Relaxed surfaces of Ti3B4Ga2 (P-6m2)

Miller indices refer to the conventional cell with roughly a = 3.0 Å, c = 13.1 Å. A slab's termination, or an adsorbate's site, needn't be the most stable one. Unless it was free, the lattice is the bulk crystal's, which may come from another functional.

A (0001) slab (4 B, 2 Ga and 3 Ti atoms), relaxed in r2SCAN:
9
Lattice="3.0258 0 0 -1.5129 2.6205 0 0 0 25.3497" pbc="T T F"
Ga 0 1.747 7.381
Ti 0 0 9.511
B 1.513 0.873 11.05
B 0 1.747 11.056
Ti 0 0 12.675
B 1.513 0.873 14.3
B 0 1.747 14.294
Ti 0 0 15.838
Ga 0 1.747 17.969
